Relaxed structures from a DFT study of the etch step *Hf + *OH + HCl(g) → *Hf-Cl + H2O(g) (HCl turning OH into H2O; once the site has reacted with 1 HCl) on bare amorphous HfO2

They can include metastable forms and reference structures, such as a clean host or a free molecule. Learned potentials proposed many of the starting structures, and made any amorphous part.

A slab (ClH7Hf28O59), relaxed in r2SCAN+rVV10 with the first 49 atoms held:
95
Lattice="11.0452 0 0 -0.3012 10.8186 0 0 0 27.5" pbc="T T F"
H 3.936 6.808 6
O 4.147 7.473 6.655
H 0.503 1.544 7.021
H 2.618 3.776 7.005
O 1.034 0.885 7.479
O 1.971 3.436 7.627
H 6.892 8.544 7.691
O 1.544 9.102 7.869
O 9.528 8.735 8.066
Hf 3.057 7.979 8.209
H 4.377 10.627 8.22
O 2.018 6.307 8.3
O 4.565 9.685 8.312
O 6.901 8.257 8.61
Hf -0.088 9.996 8.559
O 10.165 4.413 8.75
Hf 2.333 1.742 8.914
O 4.261 1.958 8.916
Hf 1.026 4.792 8.981
H 6.879 6.044 8.958
O 9.872 0.572 9.287
O 6.962 5.309 9.578
O 7.571 2.533 9.751
Hf 8.725 8.243 9.782
O 1.72 0.124 9.932
Hf 5.617 9.168 10.042
O 1.548 3.061 10.13
Hf 8.717 4.309 10.109
O 3.958 7.954 10.117
Hf 5.618 2.347 10.356
O 9.403 6.454 10.389
O 10.53 9.066 10.431
O 5.564 0.263 10.567
Hf 8.797 1.012 10.78
O 7.66 9.826 10.836
O 0.983 5.385 10.872
O 5.046 4.194 10.951
O 6.887 7.56 10.973
O 9.74 2.813 11.215
Hf 6.206 5.764 11.69
O 1.466 8.172 11.661
Hf 0.733 10.249 11.7
Hf -0.152 6.857 11.828
Hf 0.517 3.438 11.92
O 7.726 4.499 11.956
O 4.279 2.079 12.061
O 6.846 1.814 12.203
Hf 3.387 7.977 12.179
O 5.192 9.052 12.168
O 9.918 0.153 12.294
O 4.129 6.112 12.347
O 0.954 1.482 12.355
O 2.832 10.204 12.493
Hf 5.121 0.271 12.614
O 10.306 5.04 12.591
Hf 7.389 8.718 12.742
Hf 3.958 3.939 12.76
O 9.414 8.064 12.851
O 2.012 4.1 13.199
O 6.757 6.897 13.413
O 6.663 10.423 13.587
Hf 7.417 3.093 13.669
O 5.711 4.455 13.682
O 0.478 9.875 13.744
O 0.509 6.845 13.872
Hf 10.718 1.009 14.003
O 10.938 3.093 14.241
O 3.08 8.177 14.233
O 8.717 1.634 14.403
O 4.452 0.369 14.48
Hf 10.378 5.117 14.564
O 8.386 4.696 14.671
O 3.739 3.041 14.762
Hf 10.277 8.564 14.795
O 7.952 8.659 14.939
Hf 2.349 10.176 14.877
O 1.527 1.161 15.013
O 6.279 2.542 15.242
Hf 1.815 3.169 15.208
Hf 7.62 6.543 15.181
Hf 2.018 6.826 15.292
Hf 7.651 10.746 15.27
O 9.689 10.436 15.44
O 9.609 6.764 15.618
O 0.967 5.041 15.718
O 3.583 5.604 15.681
Hf 5.116 4.358 15.772
O 1.048 8.487 15.912
Hf 4.942 1.11 16.273
O 6.373 5.768 16.398
O 6.588 0.116 16.641
O 3.142 10.69 16.637
O 4.803 2.973 17.347
Cl 1.813 2.866 17.636
H 3.974 3.08 17.85

A slab (Cl2H8Hf28O59), relaxed in r2SCAN+rVV10 with the first 49 atoms held:
97
Lattice="11.0452 0 0 -0.3012 10.8186 0 0 0 27.5" pbc="T T F"
H 3.936 6.808 6
O 4.147 7.473 6.655
H 0.503 1.544 7.021
H 2.618 3.776 7.005
O 1.034 0.885 7.479
O 1.971 3.436 7.627
H 6.892 8.544 7.691
O 1.544 9.102 7.869
O 9.528 8.735 8.066
Hf 3.057 7.979 8.209
H 4.377 10.627 8.22
O 2.018 6.307 8.3
O 4.565 9.685 8.312
O 6.901 8.257 8.61
Hf -0.088 9.996 8.559
O 10.165 4.413 8.75
Hf 2.333 1.742 8.914
O 4.261 1.958 8.916
Hf 1.026 4.792 8.981
H 6.879 6.044 8.958
O 9.872 0.572 9.287
O 6.962 5.309 9.578
O 7.571 2.533 9.751
Hf 8.725 8.243 9.782
O 1.72 0.124 9.932
Hf 5.617 9.168 10.042
O 1.548 3.061 10.13
Hf 8.717 4.309 10.109
O 3.958 7.954 10.117
Hf 5.618 2.347 10.356
O 9.403 6.454 10.389
O 10.53 9.066 10.431
O 5.564 0.263 10.567
Hf 8.797 1.012 10.78
O 7.66 9.826 10.836
O 0.983 5.385 10.872
O 5.046 4.194 10.951
O 6.887 7.56 10.973
O 9.74 2.813 11.215
Hf 6.206 5.764 11.69
O 1.466 8.172 11.661
Hf 0.733 10.249 11.7
Hf -0.152 6.857 11.828
Hf 0.517 3.438 11.92
O 7.726 4.499 11.956
O 4.279 2.079 12.061
O 6.846 1.814 12.203
Hf 3.387 7.977 12.179
O 5.192 9.052 12.168
O 9.917 0.151 12.292
O 4.125 6.111 12.346
O 0.955 1.477 12.351
O 2.835 10.207 12.498
Hf 5.124 0.27 12.613
O 10.325 5.043 12.617
Hf 7.388 8.72 12.742
Hf 3.963 3.939 12.755
O 9.412 8.063 12.851
O 2.023 4.083 13.191
O 6.738 6.908 13.417
O 6.662 10.425 13.589
Hf 7.421 3.101 13.66
O 5.71 4.458 13.68
O 0.482 9.873 13.741
O 0.511 6.852 13.883
Hf 10.718 1.008 13.999
O 10.95 3.087 14.228
O 3.092 8.189 14.229
O 8.719 1.638 14.393
O 4.457 0.394 14.478
O 8.374 4.732 14.602
Hf 10.387 5.105 14.602
O 3.748 3.058 14.777
Hf 10.286 8.563 14.793
O 7.956 8.665 14.938
Hf 2.358 10.18 14.872
O 1.53 1.15 15.011
Hf 1.819 3.153 15.196
Hf 7.63 6.55 15.173
O 6.307 2.568 15.265
Hf 2.037 6.84 15.295
Hf 7.658 10.752 15.268
O 9.694 10.438 15.437
O 9.61 6.767 15.621
O 1.03 5.04 15.695
O 3.643 5.673 15.704
Hf 5.122 4.371 15.775
O 1.06 8.496 15.912
Hf 4.949 1.121 16.274
O 6.469 5.69 16.432
O 6.595 0.127 16.639
O 3.157 10.693 16.634
H 8.295 3.966 17.045
Cl 9.537 3.749 17.32
O 4.818 2.985 17.355
Cl 1.828 2.859 17.631
H 3.993 3.093 17.863

A slab (Cl2H8Hf28O59), relaxed in r2SCAN+rVV10 with the first 49 atoms held:
97
Lattice="11.0452 0 0 -0.3012 10.8186 0 0 0 27.5" pbc="T T F"
H 3.936 6.808 6
O 4.147 7.473 6.655
H 0.503 1.544 7.021
H 2.618 3.776 7.005
O 1.034 0.885 7.479
O 1.971 3.436 7.627
H 6.892 8.544 7.691
O 1.544 9.102 7.869
O 9.528 8.735 8.066
Hf 3.057 7.979 8.209
H 4.377 10.627 8.22
O 2.018 6.307 8.3
O 4.565 9.685 8.312
O 6.901 8.257 8.61
Hf -0.088 9.996 8.559
O 10.165 4.413 8.75
Hf 2.333 1.742 8.914
O 4.261 1.958 8.916
Hf 1.026 4.792 8.981
H 6.879 6.044 8.958
O 9.872 0.572 9.287
O 6.962 5.309 9.578
O 7.571 2.533 9.751
Hf 8.725 8.243 9.782
O 1.72 0.124 9.932
Hf 5.617 9.168 10.042
O 1.548 3.061 10.13
Hf 8.717 4.309 10.109
O 3.958 7.954 10.117
Hf 5.618 2.347 10.356
O 9.403 6.454 10.389
O 10.53 9.066 10.431
O 5.564 0.263 10.567
Hf 8.797 1.012 10.78
O 7.66 9.826 10.836
O 0.983 5.385 10.872
O 5.046 4.194 10.951
O 6.887 7.56 10.973
O 9.74 2.813 11.215
Hf 6.206 5.764 11.69
O 1.466 8.172 11.661
Hf 0.733 10.249 11.7
Hf -0.152 6.857 11.828
Hf 0.517 3.438 11.92
O 7.726 4.499 11.956
O 4.279 2.079 12.061
O 6.846 1.814 12.203
Hf 3.387 7.977 12.179
O 5.192 9.052 12.168
O 9.908 0.165 12.293
O 0.94 1.483 12.345
O 4.169 6.109 12.315
O 2.828 10.191 12.467
Hf 5.094 0.268 12.619
O 10.305 5.033 12.614
Hf 3.973 3.971 12.75
Hf 7.393 8.737 12.727
O 9.397 8.073 12.841
O 2.043 3.985 13.175
O 6.776 6.88 13.414
O 6.692 10.452 13.546
Hf 7.487 3.09 13.615
O 5.753 4.39 13.655
O 0.474 9.9 13.728
O 0.473 6.849 13.902
Hf 10.739 1.026 14.011
O 3.08 8.113 14.224
O 10.952 3.123 14.275
O 8.749 1.661 14.4
O 4.502 0.132 14.511
Hf 10.375 5.158 14.596
O 8.319 4.76 14.743
O 3.812 2.73 14.846
Hf 10.316 8.561 14.789
O 7.88 8.658 14.939
Hf 2.298 10.121 14.915
O 1.529 1.176 15.017
O 3.498 5.194 15.099
O 6.346 2.496 15.201
Hf 1.866 3.209 15.194
Hf 7.587 6.617 15.183
Hf 7.636 10.776 15.249
Hf 2.14 6.78 15.411
O 9.663 10.425 15.414
Hf 5.107 4.117 15.646
O 9.553 6.802 15.64
O 0.959 5.069 15.747
O 1.039 8.538 15.842
Hf 4.879 1.03 16.255
O 6.084 5.931 16.393
O 6.569 0.086 16.622
O 3.056 10.712 16.671
H 5.366 6.479 16.806
O 4.924 2.916 17.357
Cl 3.434 7.153 17.464
Cl 1.943 2.949 17.627
H 4.114 3.051 17.885

A slab (Cl2H8Hf28O59), relaxed in r2SCAN+rVV10 with the first 49 atoms held:
97
Lattice="11.0452 0 0 -0.3012 10.8186 0 0 0 27.5" pbc="T T F"
H 3.936 6.808 6
O 4.147 7.473 6.655
H 0.503 1.544 7.021
H 2.618 3.776 7.005
O 1.034 0.885 7.479
O 1.971 3.436 7.627
H 6.892 8.544 7.691
O 1.544 9.102 7.869
O 9.528 8.735 8.066
Hf 3.057 7.979 8.209
H 4.377 10.627 8.22
O 2.018 6.307 8.3
O 4.565 9.685 8.312
O 6.901 8.257 8.61
Hf -0.088 9.996 8.559
O 10.165 4.413 8.75
Hf 2.333 1.742 8.914
O 4.261 1.958 8.916
Hf 1.026 4.792 8.981
H 6.879 6.044 8.958
O 9.872 0.572 9.287
O 6.962 5.309 9.578
O 7.571 2.533 9.751
Hf 8.725 8.243 9.782
O 1.72 0.124 9.932
Hf 5.617 9.168 10.042
O 1.548 3.061 10.13
Hf 8.717 4.309 10.109
O 3.958 7.954 10.117
Hf 5.618 2.347 10.356
O 9.403 6.454 10.389
O 10.53 9.066 10.431
O 5.564 0.263 10.567
Hf 8.797 1.012 10.78
O 7.66 9.826 10.836
O 0.983 5.385 10.872
O 5.046 4.194 10.951
O 6.887 7.56 10.973
O 9.74 2.813 11.215
Hf 6.206 5.764 11.69
O 1.466 8.172 11.661
Hf 0.733 10.249 11.7
Hf -0.152 6.857 11.828
Hf 0.517 3.438 11.92
O 7.726 4.499 11.956
O 4.279 2.079 12.061
O 6.846 1.814 12.203
Hf 3.387 7.977 12.179
O 5.192 9.052 12.168
O 9.965 0.14 12.238
O 0.968 1.488 12.345
O 4.167 6.105 12.369
O 2.842 10.176 12.507
Hf 5.156 0.268 12.636
O 10.301 5.035 12.592
Hf 3.979 3.921 12.774
Hf 7.37 8.742 12.782
O 9.399 8.06 12.854
O 2.04 4.073 13.205
O 6.762 6.885 13.422
Hf 7.503 3.144 13.575
O 6.649 10.441 13.636
O 5.732 4.368 13.736
O 0.475 9.852 13.72
O 0.51 6.823 13.866
Hf 10.699 1.007 13.975
O 8.7 1.625 14.225
O 10.939 3.092 14.219
O 3.067 8.146 14.225
O 4.378 0.437 14.467
Hf 10.386 5.11 14.573
O 8.393 4.713 14.661
O 3.78 3.037 14.824
Hf 10.249 8.558 14.781
Hf 2.307 10.135 14.81
O 1.518 1.147 14.984
O 7.94 8.667 14.973
Hf 1.815 3.134 15.2
Hf 7.628 6.567 15.201
Hf 1.996 6.828 15.311
Hf 7.96 0.014 15.392
O 6.47 2.602 15.405
O 9.692 10.422 15.357
O 9.62 6.758 15.626
O 0.986 5.015 15.719
Hf 5.085 4.411 15.834
O 3.593 5.659 15.753
O 1.026 8.482 15.892
H 7.162 2.485 16.119
Hf 4.752 1.037 16.317
O 6.39 5.777 16.42
O 6.021 10.775 16.498
O 3.034 10.58 16.622
Cl 8.683 1.676 17.206
O 4.886 2.976 17.371
Cl 1.926 2.785 17.606
H 4.144 3.12 17.98

A slab (Cl2H8Hf28O59), relaxed in r2SCAN+rVV10 with the first 49 atoms held:
97
Lattice="11.0452 0 0 -0.3012 10.8186 0 0 0 27.5" pbc="T T F"
H 3.936 6.808 6
O 4.147 7.473 6.655
H 0.503 1.544 7.021
H 2.618 3.776 7.005
O 1.034 0.885 7.479
O 1.971 3.436 7.627
H 6.892 8.544 7.691
O 1.544 9.102 7.869
O 9.528 8.735 8.066
Hf 3.057 7.979 8.209
H 4.377 10.627 8.22
O 2.018 6.307 8.3
O 4.565 9.685 8.312
O 6.901 8.257 8.61
Hf -0.088 9.996 8.559
O 10.165 4.413 8.75
Hf 2.333 1.742 8.914
O 4.261 1.958 8.916
Hf 1.026 4.792 8.981
H 6.879 6.044 8.958
O 9.872 0.572 9.287
O 6.962 5.309 9.578
O 7.571 2.533 9.751
Hf 8.725 8.243 9.782
O 1.72 0.124 9.932
Hf 5.617 9.168 10.042
O 1.548 3.061 10.13
Hf 8.717 4.309 10.109
O 3.958 7.954 10.117
Hf 5.618 2.347 10.356
O 9.403 6.454 10.389
O 10.53 9.066 10.431
O 5.564 0.263 10.567
Hf 8.797 1.012 10.78
O 7.66 9.826 10.836
O 0.983 5.385 10.872
O 5.046 4.194 10.951
O 6.887 7.56 10.973
O 9.74 2.813 11.215
Hf 6.206 5.764 11.69
O 1.466 8.172 11.661
Hf 0.733 10.249 11.7
Hf -0.152 6.857 11.828
Hf 0.517 3.438 11.92
O 7.726 4.499 11.956
O 4.279 2.079 12.061
O 6.846 1.814 12.203
Hf 3.387 7.977 12.179
O 5.192 9.052 12.168
O 9.923 0.153 12.292
O 4.126 6.114 12.349
O 0.957 1.482 12.353
O 2.836 10.211 12.511
Hf 5.126 0.276 12.625
O 10.305 5.038 12.59
Hf 7.391 8.716 12.738
Hf 3.953 3.941 12.755
O 9.415 8.062 12.849
O 2.007 4.107 13.196
O 6.755 6.898 13.413
O 6.671 10.423 13.577
Hf 7.41 3.089 13.674
O 5.711 4.457 13.673
O 0.481 9.873 13.742
O 0.509 6.841 13.87
Hf 10.725 1.009 14.002
O 10.941 3.092 14.242
O 3.079 8.175 14.232
O 8.724 1.636 14.399
O 4.48 0.382 14.505
Hf 10.379 5.114 14.562
O 3.735 3.062 14.75
O 8.386 4.693 14.671
Hf 10.281 8.562 14.795
O 7.958 8.659 14.935
Hf 2.363 10.18 14.853
O 1.535 1.162 15.009
O 6.274 2.535 15.248
Hf 1.818 3.171 15.205
Hf 7.622 6.541 15.177
Hf 2.017 6.826 15.292
Hf 7.661 10.747 15.257
O 9.695 10.436 15.44
O 9.61 6.761 15.619
O 0.967 5.038 15.722
O 3.584 5.615 15.694
Hf 5.116 4.364 15.758
O 1.038 8.475 15.915
Hf 4.951 1.084 16.337
O 6.377 5.771 16.397
O 6.623 0.114 16.648
O 3.131 10.654 16.624
O 4.82 3.005 17.337
Cl 1.832 2.842 17.635
H 4.005 3.103 17.862
Cl 4.726 0.498 19.268
H 5.748 1.116 19.736

A slab (Cl2H6Hf28O58), relaxed in r2SCAN+rVV10 with the first 49 atoms held:
94
Lattice="11.0452 0 0 -0.3012 10.8186 0 0 0 27.5" pbc="T T F"
H 3.936 6.808 6
O 4.147 7.473 6.655
H 0.503 1.544 7.021
H 2.618 3.776 7.005
O 1.034 0.885 7.479
O 1.971 3.436 7.627
H 6.892 8.544 7.691
O 1.544 9.102 7.869
O 9.528 8.735 8.066
Hf 3.057 7.979 8.209
H 4.377 10.627 8.22
O 2.018 6.307 8.3
O 4.565 9.685 8.312
O 6.901 8.257 8.61
Hf -0.088 9.996 8.559
O 10.165 4.413 8.75
Hf 2.333 1.742 8.914
O 4.261 1.958 8.916
Hf 1.026 4.792 8.981
H 6.879 6.044 8.958
O 9.872 0.572 9.287
O 6.962 5.309 9.578
O 7.571 2.533 9.751
Hf 8.725 8.243 9.782
O 1.72 0.124 9.932
Hf 5.617 9.168 10.042
O 1.548 3.061 10.13
Hf 8.717 4.309 10.109
O 3.958 7.954 10.117
Hf 5.618 2.347 10.356
O 9.403 6.454 10.389
O 10.53 9.066 10.431
O 5.564 0.263 10.567
Hf 8.797 1.012 10.78
O 7.66 9.826 10.836
O 0.983 5.385 10.872
O 5.046 4.194 10.951
O 6.887 7.56 10.973
O 9.74 2.813 11.215
Hf 6.206 5.764 11.69
O 1.466 8.172 11.661
Hf 0.733 10.249 11.7
Hf -0.152 6.857 11.828
Hf 0.517 3.438 11.92
O 7.726 4.499 11.956
O 4.279 2.079 12.061
O 6.846 1.814 12.203
Hf 3.387 7.977 12.179
O 5.192 9.052 12.168
O 9.896 0.147 12.3
O 0.933 1.474 12.339
O 4.124 6.105 12.341
O 2.829 10.205 12.488
Hf 5.132 0.269 12.61
O 10.315 5.038 12.598
Hf 7.394 8.72 12.737
Hf 3.966 3.936 12.762
O 9.411 8.055 12.851
O 2.036 4.046 13.209
O 6.758 6.9 13.41
O 6.663 10.423 13.586
Hf 7.419 3.093 13.682
O 5.703 4.466 13.689
O 0.468 9.865 13.73
O 0.516 6.845 13.867
Hf 10.708 1.008 13.998
O 10.932 3.089 14.248
O 3.078 8.183 14.222
O 8.706 1.634 14.409
O 4.451 0.371 14.467
Hf 10.392 5.113 14.57
O 8.391 4.702 14.668
Hf 10.28 8.571 14.797
O 3.75 3.016 14.926
O 7.959 8.664 14.936
Hf 2.341 10.168 14.855
O 1.528 1.137 14.97
Hf 7.644 6.561 15.171
O 6.278 2.576 15.256
Hf 1.795 3.132 15.264
Hf 2.018 6.836 15.29
Hf 7.643 10.746 15.272
O 9.687 10.44 15.44
O 3.622 5.663 15.624
O 9.629 6.767 15.62
O 0.997 5.048 15.708
Hf 5.137 4.428 15.761
O 1.05 8.504 15.901
Hf 4.902 1.12 16.252
O 6.387 5.827 16.395
O 6.543 0.117 16.603
O 3.129 10.688 16.617
Cl 1.579 2.758 17.608
Cl 4.936 3.107 17.911
